Cs2MgPbSe2S2 (C2)

This crystal was modelled from Cs2MgSnTe4 (I-42m; itself a constructed crystal) by replacing Sn by Pb, then replacing Te by Se, then replacing 50% of the Se by S in an ordered pattern.

We optimised the atoms and lattice with plane-wave HSE06 in our DFT code, keeping the symmetry. For comparison we relaxed it with r2SCAN (our DFT code) and r2SCAN+SOC (our DFT code).

Computing times, on virtual CPUs of a shared AMD EPYC server
Method | k-points | One run
HSE06 (our DFT code) | 3×3×3 | 1.9 min on 1 CPU
r2SCAN (our DFT code) | 5×5×5 | 1.9 min on 1 CPU
r2SCAN+SOC (our DFT code) | 5×5×5 | 2.2 min on 2 CPUs
TASK (VASP) | 5×5×5 | not given
DD-RSH-CAM (our DFT code) | 3×3×3 | 1.9 min on 1 CPU
One run is the wall time to compute the 8-atom cell from scratch, at fixed geometry with those k-points, plus any analysis of its bands, orbitals and charges, which differs between methods. One run of DD-RSH-CAM (our DFT code) leaves out the run for its permittivity. Semilocal runs correct the energies, forces and stresses of HSE06 (our DFT code) for a coarse k-mesh, and a single run's time leaves them out.

The formation energy's elemental references include the S8 molecule.

Band gap (eV): HSE06 gives 2.31, r2SCAN gives 1.63, r2SCAN+SOC gives 1.59
Formation energy (eV/atom): HSE06 gives −0.971, r2SCAN gives −1.077, r2SCAN+SOC gives −1.062
Volume per atom (Å³): HSE06 gives 32.92, r2SCAN gives 32.54, r2SCAN+SOC gives 32.49
Harmonic-mean hole mass (m_e): r2SCAN gives 0.82, r2SCAN+SOC gives 0.73

In HSE06 the gap is direct. The hybrid DD-RSH-CAM in our DFT code disagrees on the band gap, giving 3.05 eV. TASK in the program VASP disagrees on the harmonic-mean hole mass, giving 1.06 m_e.

At 0 K, HSE06 finds no imaginary vibration at the zone centre, though the machine-learned potential SevenNet-l3i5 finds a vibration that is very soft or unstable. Its HSE06 energy of mixing from Cs2MgPbSe4 and Cs2MgPbS4 in the I-42m structure is +4 meV/atom.

data_Cs2MgPbSe2S2
_symmetry_space_group_name_H-M 'C2'
_symmetry_Int_Tables_number 5
_cell_length_a 11.157
_cell_length_b 8.632
_cell_length_c 7.052
_cell_angle_alpha 90
_cell_angle_beta 129.13
_cell_angle_gamma 90
loop_
_atom_site_label
_atom_site_fract_x
_atom_site_fract_y
_atom_site_fract_z
Mg1 0 0.0094 0
Pb1 0 0.0018 0.5
Se1 0.3404 0.3435 0.0903
S1 0.1468 0.1521 0.4
Cs1 0 0.4997 0
Cs2 0 0.4979 0.5